Relaxed structures from a DFT study of the aqueous equilibrium [Ru(C2O4)(H2O)4]⁺ + C2O4²⁻ ⇌ [Ru(C2O4)2(H2O)2]⁻ + 2 H2O; ligand, in any protonation state: oxalate

They can include metastable forms and fragments. Learned potentials proposed many of the starting structures.

A dissolved species (2 C, 10 H, 9 O and 1 Ru atoms, charge +1, doublet), relaxed in B3LYP-D4 in a continuum of water:
22
pbc="F F F"
Ru -0.03 0.476 -0.425
O 0.763 -1.018 0.647
C 0.158 -1.799 1.476
O -1.037 -1.716 1.795
C 1.063 -2.925 2.103
O 2.196 -3.08 1.595
O 0.547 -3.559 3.05
O -0.575 -0.844 -1.883
O -0.732 2.025 -1.623
O -1.884 0.293 0.463
O 1.855 0.672 -1.306
O 0.531 1.78 1.043
H -0.571 -0.514 -2.8
H -1.413 -1.323 -1.749
H -0.134 2.781 -1.761
H -1.603 2.392 -1.388
H -2.6 0.102 -0.167
H -1.777 -0.519 1.059
H 1.92 1.354 -1.998
H 2.576 0.855 -0.678
H 0.836 2.661 0.762
H -0.09 1.906 1.783

A dissolved species (2 C, 8 H, 8 O and 1 Ru atoms, charge +1, doublet), relaxed in B3LYP-D4 in a continuum of water:
19
pbc="F F F"
Ru -0.081 -0.306 0.035
O 1.202 1.108 -0.563
C 1.11 2.237 0.077
O 1.792 3.223 -0.158
C 0.038 2.25 1.208
O -0.624 1.14 1.329
O -0.135 3.244 1.899
O -1.493 0.384 -1.268
O 1.301 -0.988 1.378
O -1.423 -1.747 0.768
O 0.574 -1.774 -1.334
H -2.321 -1.425 0.96
H 1.985 -0.354 1.661
H -1.646 -0.14 -2.075
H 1.041 -1.42 -2.111
H -1.527 -2.562 0.246
H -0.118 -2.364 -1.683
H -1.426 1.32 -1.533
H 1.749 -1.826 1.163

A dissolved species (2 C, 10 H, 9 O and 1 Ru atoms, charge +1, doublet), relaxed in B3LYP-D4 in a continuum of water:
22
pbc="F F F"
Ru -0.461 -0.353 -0.628
O 0.394 0.687 0.896
C 1.163 0.204 1.8
O 1.536 -0.96 1.942
C 1.65 1.281 2.81
O 2.374 1.014 3.74
O 1.211 2.507 2.572
O 1.301 0.052 -1.753
O -1.245 -1.274 -2.331
O 0.388 -2.198 -0.102
O -2.009 -0.799 0.409
O -1.262 1.504 -1.219
H 0.64 2.494 1.775
H 1.627 -0.664 -2.323
H 1.3 0.86 -2.294
H -1.285 -2.246 -2.295
H -2.13 -0.975 -2.606
H -0.284 -2.861 0.135
H 0.893 -2.002 0.733
H -2.529 -0.006 0.627
H -1.039 2.224 -0.603
H -2.233 1.51 -1.284

A dissolved species (2 C, 8 H, 8 O and 1 Ru atoms, charge +1, doublet), relaxed in B3LYP-D4 in a continuum of water:
19
pbc="F F F"
Ru 0.144 -0.191 0.187
O 0.032 1.483 -0.91
C -1.095 1.648 -1.537
O -1.356 2.604 -2.253
C -2.132 0.507 -1.309
O -1.718 -0.443 -0.528
O -3.233 0.543 -1.842
O -0.612 0.809 1.799
O 2.121 0.123 0.852
O 0.167 -1.947 1.347
O 0.865 -1.224 -1.418
H -0.351 -2.684 0.979
H 1.811 -1.459 -1.403
H -1.073 1.65 1.624
H 2.396 1.056 0.877
H 1.043 -2.312 1.561
H 0.663 -0.868 -2.303
H 2.341 -0.247 1.725
H -0.013 0.953 2.554

A dissolved species (2 C, 8 H, 8 O and 1 Ru atoms, charge +1, doublet), relaxed in B3LYP-D4 in a continuum of water:
19
pbc="F F F"
Ru -0.16 0.074 -0.257
O 1.557 -0.227 0.722
C 1.422 -0.58 1.968
O 2.353 -0.809 2.726
C -0.056 -0.696 2.447
O -0.937 -0.433 1.533
O -0.319 -1.014 3.599
O -0.166 2.031 0.319
O -2.005 0.338 -1.231
O -0.209 -1.89 -0.813
O 0.727 0.636 -2.089
H 0.066 2.695 -0.355
H 0.269 -2.525 -0.25
H 0.258 0.347 -2.891
H -2.021 0.969 -1.971
H 0.32 2.255 1.134
H 1.65 0.348 -2.2
H 0 -2.1 -1.741
H -2.749 0.578 -0.651

A dissolved species with 12 outer waters (2 C, 32 H, 20 O and 1 Ru atoms, charge +1, doublet), relaxed in B3LYP-D4 in a continuum of water:
55
pbc="F F F"
Ru 0.116 0.93 0.08
O -0.883 2.541 -0.682
C -1.156 2.461 -1.952
O -1.774 3.305 -2.586
C -0.614 1.178 -2.645
O 0.009 0.37 -1.864
O -0.777 0.982 -3.85
O -1.673 0.067 0.472
O 1.898 1.877 -0.302
O 0.254 1.524 2.102
O 1.117 -0.78 0.574
H -2.256 -0.156 -0.325
H -1.64 -0.731 1.075
H 2.367 1.487 -1.096
H 2.509 1.849 0.49
H -0.456 2.159 2.42
H 0.217 0.742 2.716
H 1.364 -1.353 -0.2
H 1.818 -0.819 1.28
O 2.752 -0.846 2.665
H 3.285 -1.636 2.843
H 1.956 -0.904 3.244
O 2.808 0.654 -2.476
H 1.963 0.171 -2.547
H 3.473 -0.03 -2.304
O 1.484 -2.413 -1.512
H 2.338 -2.83 -1.7
H 1.107 -2.148 -2.385
O -3.15 -0.482 -1.597
H -4.071 -0.671 -1.363
H -2.781 -1.339 -1.949
O -1.606 3.172 2.991
H -1.265 3.731 3.706
H -1.787 3.791 2.236
O 0.219 -0.702 3.64
H -0.371 -1.303 3.124
H -0.143 -0.669 4.539
O -2.016 -2.762 -2.466
H -1.6 -3.136 -1.659
H -1.258 -2.466 -3.018
O -1.422 -2.123 1.952
H -1.092 -2.741 1.249
H -2.236 -2.519 2.298
O 3.092 1.864 2.075
H 2.18 2.038 2.381
H 3.209 0.917 2.305
O 0.18 -1.749 -3.894
H -0.08 -0.811 -4.025
H 0.397 -2.096 -4.773
O -0.602 -3.628 -0.169
H -0.494 -4.584 -0.056
H 0.232 -3.311 -0.59
O -2.039 4.602 0.734
H -1.607 3.927 0.159
H -1.497 5.4 0.637

A dissolved species (4 C, 6 H, 11 O and 1 Ru atoms, charge -1, doublet), relaxed in B3LYP-D4 in a continuum of water:
22
pbc="F F F"
Ru 0.037 0.748 0.01
O -0.926 -1.827 -2.062
C -0.962 -2.438 -0.95
O -0.526 -3.58 -0.724
C -1.694 -1.726 0.228
O -1.476 -0.467 0.448
O -2.515 -2.37 0.883
O 1.336 -0.815 -0.09
C 1.895 -1.116 1.033
O 2.696 -2.032 1.198
C 1.483 -0.204 2.228
O 0.66 0.754 1.92
O 1.931 -0.395 3.351
O -1.27 2.424 0.181
O -0.49 0.659 -1.986
O 1.578 2.073 -0.433
H -1.405 2.714 1.1
H -2.162 2.256 -0.17
H -1.234 1.226 -2.248
H -0.762 -0.32 -2.139
H 1.382 2.77 -1.083
H 2.423 1.667 -0.696

A dissolved species (4 C, 4 H, 10 O and 1 Ru atoms, charge -1, doublet), relaxed in B3LYP-D4 in a continuum of water:
19
pbc="F F F"
Ru -0.011 0.278 0.102
O 0.933 0.331 -3.83
C 0.824 0.213 -2.613
O -0.119 0.725 -1.896
C 1.879 -0.601 -1.802
O 1.62 -0.708 -0.535
O 2.858 -1.089 -2.354
O -1.002 -1.464 0.007
C -1.16 -2.084 1.136
O -1.79 -3.126 1.274
C -0.464 -1.399 2.353
O 0.106 -0.276 2.075
O -0.495 -1.925 3.463
O -1.731 1.329 0.69
O 1.105 2.038 0.298
H -2.268 1.701 -0.031
H -2.343 0.847 1.274
H 0.757 2.701 0.919
H 1.302 2.509 -0.531

A dissolved species (4 C, 4 H, 10 O and 1 Ru atoms, charge -1, doublet), relaxed in B3LYP-D4 in a continuum of water:
19
pbc="F F F"
Ru 0.078 -0.033 -0.64
O 0.716 1.792 -1.233
C 1.938 2.073 -0.907
O 2.5 3.132 -1.166
C 2.686 0.946 -0.127
O 1.982 -0.104 0.114
O 3.857 1.106 0.215
O -0.623 -1.794 0.24
C -1.082 -1.713 1.427
O -1.534 -2.61 2.136
C -1.046 -0.272 1.987
O -0.585 0.636 1.294
O -1.514 -0.059 3.18
O -1.892 0.174 -1.42
O 0.727 -0.87 -2.248
H -1.83 -0.904 3.567
H -2.442 -0.618 -1.287
H -1.924 0.356 -2.375
H -0.012 -1.239 -2.758

A dissolved species (4 C, 4 H, 10 O and 1 Ru atoms, charge -1, doublet), relaxed in B3LYP-D4 in a continuum of water:
19
pbc="F F F"
Ru -0.534 -0.109 0.276
O -1.25 1.767 0.674
C -0.44 2.592 1.242
O -0.718 3.745 1.568
C 0.99 2.014 1.499
O 1.151 0.813 1.072
O 1.847 2.7 2.057
O 0.472 -1.866 -0.123
C 1.034 -1.916 -1.274
O 1.696 -2.83 -1.752
C 0.816 -0.639 -2.115
O 0.162 0.299 -1.648
O 1.334 -0.581 -3.302
O -2.22 -0.794 -0.401
O -1.19 -0.597 2.224
H 1.815 -1.415 -3.496
H -2.185 -0.952 -1.359
H -2.109 -0.919 2.225
H -0.67 -1.31 2.634

A dissolved species (4 C, 6 H, 11 O and 1 Ru atoms, charge -1, doublet), relaxed in B3LYP-D4 in a continuum of water:
22
pbc="F F F"
Ru -0.321 0.676 0.052
O 1.883 -3.146 0.422
C 1.326 -2.22 1.036
O 1.902 -1.334 1.74
C -0.232 -2.198 1
O -0.852 -1.068 0.849
O -0.838 -3.255 1.18
O 1.091 -0.221 -1.108
C 0.658 -0.632 -2.252
O 1.336 -1.213 -3.095
C -0.847 -0.327 -2.524
O -1.446 0.331 -1.576
O -1.383 -0.682 -3.565
O -1.849 1.652 1.174
O 0.951 1.001 1.646
O 0.174 2.529 -0.751
H -1.913 1.347 2.097
H -2.738 1.524 0.799
H 1.369 0.081 1.835
H 0.531 1.319 2.463
H 0.984 2.558 -1.29
H 0.216 3.278 -0.131

A dissolved species (4 C, 6 H, 11 O and 1 Ru atoms, charge -1, doublet), relaxed in B3LYP-D4 in a continuum of water:
22
pbc="F F F"
Ru 0.206 0.133 0.68
O -0.919 -1.346 -3.341
C -0.477 -1.659 -2.222
O -1.081 -2.347 -1.342
C 0.99 -1.234 -1.908
O 1.281 -0.76 -0.738
O 1.851 -1.421 -2.77
O 0.998 1.929 0.244
C 0.385 2.582 -0.697
O 0.752 3.661 -1.145
C -0.907 1.891 -1.229
O -1.165 0.748 -0.689
O -1.596 2.434 -2.089
O -0.75 -1.656 1.067
O 1.736 -0.395 2.062
O -0.862 1.064 2.208
H -0.887 -2.086 0.144
H -0.269 -2.285 1.63
H 1.683 0.071 2.915
H 1.787 -1.341 2.284
H -1.697 1.487 1.94
H -1.057 0.528 2.997

A dissolved species (4 C, 6 H, 11 O and 1 Ru atoms, charge -1, doublet), relaxed in B3LYP-D4 in a continuum of water:
22
pbc="F F F"
Ru 0.153 0.123 0.664
O -1.408 0.093 -3.469
C -1.437 0.702 -2.384
O -0.93 1.84 -2.147
C -2.242 0.034 -1.232
O -1.697 -0.097 -0.069
O -3.403 -0.322 -1.461
O 0.288 -1.861 1.064
C 0.708 -2.587 0.08
O 0.808 -3.809 0.099
C 1.118 -1.774 -1.184
O 0.917 -0.497 -1.086
O 1.59 -2.33 -2.168
O -0.697 0.666 2.51
O 2.066 0.358 1.439
O 0.023 2.164 0.196
H -0.926 1.609 2.588
H -0.171 0.446 3.299
H 2.563 -0.463 1.608
H 2.155 0.912 2.234
H -0.364 2.183 -0.748
H 0.885 2.61 0.167

A dissolved species (4 C, 6 H, 11 O and 1 Ru atoms, charge -1, doublet), relaxed in B3LYP-D4 in a continuum of water:
22
pbc="F F F"
Ru 0.497 0.416 -0.042
O -2.119 -3.102 0.381
C -1.278 -2.542 -0.342
O -1.511 -1.973 -1.455
C 0.206 -2.615 0.129
O 0.941 -1.549 0.121
O 0.651 -3.714 0.466
O 0.098 2.38 -0.19
C -1.116 2.713 0.139
O -1.557 3.853 0.083
C -2.009 1.533 0.639
O -1.43 0.382 0.642
O -3.166 1.744 0.994
O 1.148 0.726 1.897
O 2.486 0.567 -0.793
O -0.19 0.092 -1.927
H 0.523 -0.051 -2.573
H 2.024 0.37 2.127
H 3.028 -0.214 -0.582
H 2.981 1.33 -0.448
H 0.533 0.446 2.598
H -0.74 -0.792 -1.862

A dissolved species (4 C, 4 H, 10 O and 1 Ru atoms, charge -1, quartet), relaxed in B3LYP-D4 in a continuum of water:
19
pbc="F F F"
Ru 0.001 0 0.001
O -1.686 1.111 -0.161
C -1.556 2.212 -0.843
O -2.453 3.014 -1.049
C -0.119 2.457 -1.405
O 0.742 1.528 -1.105
O 0.132 3.452 -2.067
O 1.688 -1.112 0.163
C 1.556 -2.212 0.846
O 2.454 -3.012 1.058
C 0.118 -2.459 1.402
O -0.741 -1.527 1.106
O -0.137 -3.458 2.056
O 0.596 1.175 2.08
O -0.594 -1.173 -2.08
H -1.209 -1.897 -1.876
H -0.197 1.612 2.433
H 0.197 -1.614 -2.433
H 1.206 1.902 1.873

A dissolved species (4 C, 2 H, 9 O and 1 Ru atoms, charge -1, quartet), relaxed in B3LYP-D4 in a continuum of water:
16
pbc="F F F"
Ru 0.054 0.226 0.195
O -0.273 1.804 -1.012
C -1.523 2.15 -1.153
O -1.915 3.071 -1.848
C -2.522 1.269 -0.341
O -1.954 0.318 0.348
O -3.722 1.481 -0.377
O 0.383 -1.143 1.635
C 1.636 -1.369 1.919
O 2.029 -2.19 2.73
C 2.637 -0.48 1.118
O 2.062 0.352 0.295
O 3.841 -0.584 1.277
O 0.006 -1.334 -1.553
H -0.851 -1.331 -2.014
H 0.114 -2.241 -1.218

A dissolved species (4 C, 2 H, 9 O and 1 Ru atoms, charge -1, quartet), relaxed in B3LYP-D4 in a continuum of water:
16
pbc="F F F"
Ru 0.187 0.078 -0.203
O -1.519 3.125 -2.191
C -0.921 2.364 -1.451
O -0.804 1.078 -1.641
C -0.212 2.881 -0.161
O 0.363 1.943 0.541
O -0.219 4.064 0.132
O 1.48 -0.835 1.046
C 1.759 -2.076 0.755
O 2.504 -2.792 1.4
C 1.04 -2.602 -0.526
O 0.291 -1.712 -1.116
O 1.193 -3.749 -0.911
O -1.687 -0.326 1.149
H -1.482 -0.186 2.09
H -1.974 -1.254 1.087

A dissolved species (4 C, 4 H, 10 O and 1 Ru atoms, charge -1, quartet), relaxed in B3LYP-D4 in a continuum of water:
19
pbc="F F F"
Ru -0.013 -0.077 -0.254
O 1.355 -1.004 -1.397
C 2.511 -1.198 -0.823
O 3.451 -1.779 -1.338
C 2.617 -0.612 0.62
O 1.547 0.012 1.025
O 3.637 -0.742 1.276
O -1.328 0.948 0.947
C -2.182 0.327 1.687
O -2.996 0.871 2.428
C -2.117 -1.235 1.579
O -2.894 -1.92 2.248
O -1.225 -1.672 0.771
O -1.426 0.016 -1.815
O 0.679 2.186 -1.03
H -1.95 0.831 -1.909
H -1.131 -0.241 -2.706
H -0.001 2.835 -0.784
H 1.466 2.452 -0.526

A dissolved species (4 C, 6 H, 11 O and 1 Ru atoms, charge -1, quartet), relaxed in B3LYP-D4 in a continuum of water:
22
pbc="F F F"
Ru 0.09 0.059 -0.444
O -1.256 1.051 -1.564
C -0.764 2.042 -2.254
O -1.4 2.721 -3.042
C 0.75 2.321 -1.992
O 1.305 1.514 -1.132
O 1.327 3.231 -2.563
O -1.243 -1.331 0.142
C -1.435 -2.122 1.154
O -1.863 -3.268 1.033
C -1.178 -1.558 2.583
O -0.03 -1.062 2.818
O -2.116 -1.647 3.39
O 1.476 -0.803 0.819
O 0.831 -1.371 -2.249
O -0.452 1.527 1.465
H -0.266 0.951 2.231
H 2.302 -0.315 0.967
H 1.612 -0.988 -2.682
H 1.123 -2.238 -1.922
H 0.994 -0.966 1.718
H 0.192 2.251 1.526

A dissolved species (4 C, 6 H, 11 O and 1 Ru atoms, charge -1, quartet), relaxed in B3LYP-D4 in a continuum of water:
22
pbc="F F F"
Ru 0.093 0.413 -0.278
O -1.203 1.442 -1.433
C -0.663 2.251 -2.297
O -1.276 2.895 -3.133
C 0.889 2.359 -2.174
O 1.404 1.558 -1.282
O 1.529 3.128 -2.87
O -1.29 -0.812 0.508
C -1.122 -2.044 0.911
O -1.177 -3.018 0.167
C -0.811 -2.212 2.417
O 0.274 -1.678 2.805
O -1.613 -2.86 3.109
O 1.487 -0.37 1.017
O 0.477 -1.447 -1.851
O -0.34 2.102 1.439
H -1.298 2.23 1.535
H 1.07 -0.933 1.786
H 1.404 -1.738 -1.817
H -0.037 -2.2 -1.503
H 2.248 -0.839 0.638
H -0.044 1.774 2.304

A dissolved species (4 C, 4 H, 10 O and 1 Ru atoms, charge -1, quartet), relaxed in B3LYP-D4 in a continuum of water:
19
pbc="F F F"
Ru 0.076 0.016 -0.057
O 0.632 1.472 -1.352
C 1.806 1.309 -1.891
O 2.317 2.076 -2.691
C 2.553 0.016 -1.433
O 1.894 -0.712 -0.578
O 3.661 -0.253 -1.868
O -1.744 0.743 0.469
C -2.398 0.017 1.328
O -3.505 0.286 1.767
C -1.649 -1.275 1.785
O -0.48 -1.443 1.237
O -2.155 -2.039 2.592
O -0.934 -1.216 -1.924
O 1.122 1.277 1.773
H -1.798 -0.823 -2.132
H 1.224 0.697 2.547
H 0.515 1.976 2.068
H -1.138 -2.123 -1.642

A dissolved species (4 C, 2 H, 9 O and 1 Ru atoms, charge -1, quartet), relaxed in B3LYP-D4 in a continuum of water:
16
pbc="F F F"
Ru -0.234 0.201 -0.019
O -1.75 -0.905 0.712
C -2.292 -1.74 -0.131
O -3.19 -2.518 0.14
C -1.688 -1.671 -1.568
O -0.729 -0.797 -1.699
O -2.103 -2.389 -2.462
O 0.038 1.406 1.571
C 0.875 2.391 1.392
O 1.187 3.204 2.245
C 1.474 2.46 -0.048
O 2.264 3.333 -0.362
O 1.053 1.515 -0.842
O 1.417 -1.349 0.59
H 2.313 -0.996 0.45
H 1.366 -2.146 0.033

A dissolved species (4 C, 4 H, 10 O and 1 Ru atoms, charge -1, quartet), relaxed in B3LYP-D4 in a continuum of water:
19
pbc="F F F"
Ru -0.064 -0.001 -0.063
O -0.287 -1.344 -1.565
C -1.296 -1.119 -2.356
O -1.594 -1.81 -3.318
C -2.139 0.143 -1.986
O -1.71 0.79 -0.941
O -3.114 0.46 -2.649
O 0.159 1.341 1.439
C 1.17 1.118 2.229
O 1.469 1.812 3.188
C 2.013 -0.143 1.859
O 1.584 -0.791 0.816
O 2.989 -0.459 2.523
O 1.359 1.333 -1.556
O -1.523 -1.386 1.344
H 2.233 0.914 -1.624
H 1.532 2.198 -1.148
H -1.03 -2.162 1.66
H -1.751 -0.894 2.15

A dissolved species (4 C, 4 H, 10 O and 1 Ru atoms, charge -1, quartet), relaxed in B3LYP-D4 in a continuum of water:
19
pbc="F F F"
Ru -0.457 -0.052 0.386
O 1.548 0.208 0.5
C 1.995 1.086 1.347
O 3.174 1.344 1.538
C 0.863 1.819 2.136
O -0.324 1.438 1.806
O 1.135 2.669 2.978
O -0.325 -1.552 -1.037
C -0.241 -1.319 -2.291
O -0.178 -2.158 -3.187
C -0.212 0.179 -2.72
O -0.262 1.097 -1.923
O -0.129 0.373 -4.017
O -0.171 -1.651 2.26
O -2.356 -0.084 0.384
H -0.101 -0.5 -4.466
H -0.889 -2.304 2.258
H -0.281 -1.167 3.095
H -2.788 0.576 0.953

A dissolved species (4 C, 4 H, 10 O and 1 Ru atoms, charge -1, quartet), relaxed in B3LYP-D4 in a continuum of water:
19
pbc="F F F"
Ru -0.19 -0.509 0.368
O -1.205 -2.039 -0.578
C -0.966 -2.203 -1.834
O -1.493 -3.039 -2.561
C 0.103 -1.213 -2.401
O 0.56 -0.38 -1.514
O 0.448 -1.253 -3.572
O 1.02 1.001 1.091
C 0.743 2.243 0.955
O 1.44 3.189 1.315
C -0.615 2.58 0.27
O -1.384 1.725 -0.128
O -0.865 3.864 0.155
O 1.551 -2.228 0.782
O -1.111 -0.739 2.016
H -0.912 -0.078 2.701
H 1.845 -2.185 1.706
H 1.145 -3.106 0.693
H -0.115 4.37 0.537

A dissolved species (4 C, 2 H, 9 O and 1 Ru atoms, charge -1, quartet), relaxed in B3LYP-D4 in a continuum of water:
16
pbc="F F F"
Ru 0.099 0.184 0.214
O -1.652 0.595 1.122
C -2.047 -0.286 1.998
O -3.084 -0.218 2.634
C -1.063 -1.482 2.185
O 0.001 -1.418 1.433
O -1.304 -2.38 2.974
O 0.346 1.941 -0.741
C 1.487 2.09 -1.354
O 1.8 3.065 -2.016
C 2.465 0.888 -1.174
O 1.985 -0.079 -0.441
O 3.571 0.89 -1.687
O -0.931 -0.895 -1.591
H -0.273 -1.195 -2.243
H -1.401 -1.7 -1.312

A dissolved species (4 C, 6 H, 11 O and 1 Ru atoms, charge -1, quartet), relaxed in B3LYP-D4 in a continuum of water:
22
pbc="F F F"
Ru -0.022 -0.463 -0.158
O 0.443 1.236 -1.131
C 0.069 2.481 -1.142
O -0.072 3.127 -2.177
C -0.131 3.189 0.23
O -0.934 2.648 1.056
O 0.509 4.237 0.41
O 1.791 -1.283 -0.455
C 1.895 -2.525 -0.07
O 2.884 -3.22 -0.228
C 0.624 -3.086 0.645
O -0.365 -2.24 0.726
O 0.6 -4.226 1.077
O -1.001 -1.346 -2.191
O -1.83 0.388 0.367
O 0.711 0.42 2.027
H -1.792 -1.876 -1.993
H -1.318 -0.625 -2.76
H -1.627 1.343 0.694
H -2.372 -0.082 1.023
H 1.663 0.609 2.01
H 0.276 1.294 2.04

A dissolved species (4 C, 2 H, 9 O and 1 Ru atoms, charge -1, quartet), relaxed in B3LYP-D4 in a continuum of water:
16
pbc="F F F"
Ru 0.114 0.183 0.203
O 0.667 -1.361 1.371
C 1.934 -1.672 1.33
O 2.443 -2.597 1.937
C 2.784 -0.738 0.414
O 2.094 0.206 -0.165
O 3.983 -0.908 0.278
O -0.367 1.909 -0.715
C -1.587 2.327 -0.514
O -2.062 3.342 -0.995
C -2.43 1.404 0.418
O -1.788 0.354 0.849
O -3.586 1.674 0.694
O -0.444 -1.108 -1.67
H -0.393 -2.06 -1.476
H -1.361 -0.953 -1.958

A dissolved species (4 C, 4 H, 10 O and 1 Ru atoms, charge -1, quartet), relaxed in B3LYP-D4 in a continuum of water:
19
pbc="F F F"
Ru -0.214 0.185 0.052
O 0.844 0.347 -1.659
C 0.158 0.765 -2.685
O 0.591 0.851 -3.822
C -1.31 1.176 -2.35
O -1.639 1.013 -1.097
O -2.055 1.612 -3.211
O 1.303 -0.641 1.162
C 1.375 -1.914 1.359
O 2.254 -2.476 2.005
C 0.219 -2.739 0.694
O -0.632 -2.032 0.051
O 0.2 -3.965 0.825
O -1.351 0.423 1.813
O 0.805 2.353 0.679
H -0.977 0.059 2.634
H -2.287 0.159 1.783
H 1.099 2.336 1.604
H 1.616 2.488 0.163

A dissolved species (4 C, 6 H, 11 O and 1 Ru atoms, charge -1, quartet), relaxed in B3LYP-D4 in a continuum of water:
22
pbc="F F F"
Ru -0.082 0.071 -0.14
O 0.234 -1.744 0.598
C -0.448 -2.713 0.043
O -0.335 -3.887 0.352
C -1.449 -2.256 -1.063
O -1.445 -0.986 -1.297
O -2.158 -3.079 -1.629
O 0.239 1.031 1.808
C 1.411 1.413 2.146
O 1.716 1.931 3.225
C 2.498 1.18 1.053
O 2.056 0.642 -0.019
O 3.67 1.511 1.263
O -2.302 0.364 1.045
O -0.487 1.964 -0.924
O 1.07 -0.387 -2.334
H -2.026 0.562 1.955
H -2.754 -0.493 1.099
H -0.401 2.717 -0.313
H -1.322 2.08 -1.409
H 1.82 0.228 -2.379
H 0.496 -0.148 -3.079

A dissolved species (4 C, 6 H, 11 O and 1 Ru atoms, charge -1, quartet), relaxed in B3LYP-D4 in a continuum of water:
22
pbc="F F F"
Ru 0.349 -0.322 0.927
O -0.863 -1.861 1.582
C -1.86 -2.168 0.823
O -2.644 -3.092 1.013
C -2.034 -1.234 -0.42
O -1.112 -0.317 -0.507
O -2.954 -1.381 -1.206
O -0.66 1.748 -2.156
C 0.582 2.19 -2.107
O 0.96 3.114 -2.801
C 1.554 1.476 -1.133
O 1.123 1.382 0.08
O 2.631 1.082 -1.563
O -1.181 1.169 2.208
O 1.644 -1.796 -0.651
O 1.676 -0.536 2.277
H -0.859 0.969 -1.561
H -0.745 2.021 2.372
H -1.331 0.795 3.091
H 2.26 -1.206 -1.119
H 1.023 -2.091 -1.336
H 2.442 0.058 2.188

A dissolved species with 12 outer waters (4 C, 28 H, 22 O and 1 Ru atoms, charge -1, doublet), relaxed in B3LYP-D4 in a continuum of water:
55
pbc="F F F"
Ru -0.339 -0.13 0.378
O -1.899 -0.653 1.558
C -2.463 -1.777 1.263
O -3.382 -2.281 1.904
C -1.898 -2.482 -0.006
O -0.949 -1.848 -0.594
O -2.353 -3.568 -0.371
O 0.077 1.637 1.376
C -0.553 2.661 0.93
O -0.434 3.81 1.366
C -1.52 2.365 -0.251
O -1.59 1.125 -0.6
O -2.152 3.278 -0.778
O 1.176 0.332 -0.915
O 0.91 -1.356 1.447
H 1.817 1.073 -0.68
H 1.7 -0.471 -1.234
H 1.099 -2.241 1.025
H 1.802 -0.973 1.707
O 2.548 2.182 2.376
H 2.465 3.081 2.766
H 1.617 1.95 2.152
O -0.036 -2.225 -3.158
H -0.47 -2.216 -2.273
H -0.4 -2.988 -3.629
O 3.292 -0.442 2.144
H 3.881 -0.491 1.375
H 3.192 0.52 2.325
O 1.565 4.663 3.137
H 0.838 4.401 2.527
H 1.96 5.45 2.732
O 1.638 -3.609 0.227
H 0.988 -4.194 -0.246
H 2.239 -4.198 0.706
O 2.358 -1.83 -1.797
H 1.65 -2.071 -2.434
H 2.243 -2.482 -1.069
O -3.789 2.525 -2.929
H -3.222 2.795 -2.173
H -4.289 3.322 -3.157
O -0.166 -5.101 -1.152
H -1.002 -4.603 -1.005
H 0.037 -4.972 -2.092
O 2.861 2.271 -0.346
H 3.762 2.045 -0.625
H 2.893 2.309 0.642
O 0.024 0.572 -3.582
H 0.371 0.717 -2.683
H -0.072 -0.402 -3.614
O -4.76 -4.697 1.605
H -4.228 -3.872 1.626
H -4.418 -5.181 0.839
O -1.802 6.189 0.803
H -1.359 5.324 0.943
H -1.458 6.753 1.511

A dissolved species with 12 outer waters (4 C, 28 H, 22 O and 1 Ru atoms, charge -1, doublet), relaxed in B3LYP-D4 in a continuum of water:
55
pbc="F F F"
Ru -0.107 -0.832 -0.416
O -1.618 -2.036 0.178
C -1.818 -3.059 -0.59
O -2.596 -3.976 -0.344
C -0.996 -3.048 -1.915
O -0.281 -2.005 -2.09
O -1.054 -3.996 -2.709
O -0.081 0.279 1.313
C -0.946 1.223 1.353
O -1.189 1.914 2.347
C -1.701 1.467 0.016
O -1.49 0.592 -0.898
O -2.434 2.454 -0.117
O 1.363 0.287 -1.295
O 1.318 -2.227 0.155
H 1.812 1.045 -0.799
H 2.052 -0.304 -1.679
H 1.994 -2.299 -0.57
H 1.803 -1.952 0.993
O 1.624 -3.692 -3.832
H 2.04 -4.567 -3.871
H 0.703 -3.862 -3.54
O -1.261 4.975 0.289
H -1.397 5.544 -0.484
H -1.695 4.123 0.07
O -3.339 3.036 -2.706
H -4.005 3.728 -2.583
H -3.044 2.813 -1.795
O 2.54 2.225 -0.015
H 2.823 1.84 0.857
H 3.359 2.474 -0.472
O 2.47 -1.485 2.394
H 3.305 -1.934 2.593
H 2.677 -0.517 2.43
O 3.017 1.203 2.44
H 3.88 1.4 2.835
H 2.363 1.796 2.908
O 1.195 2.906 3.455
H 0.346 2.45 3.282
H 1.241 3.56 2.714
O 1.336 4.484 1.191
H 0.436 4.652 0.829
H 1.706 3.754 0.651
O -4.035 -3.783 2.059
H -3.535 -3.862 1.216
H -4.597 -4.571 2.085
O -2.586 -6.334 -2.669
H -2.075 -5.496 -2.625
H -2.327 -6.733 -3.512
O 2.825 -1.954 -2.058
H 3.784 -2.078 -2.108
H 2.431 -2.573 -2.725
O -2.256 4.467 2.924
H -2.004 4.932 2.104
H -1.976 3.548 2.737
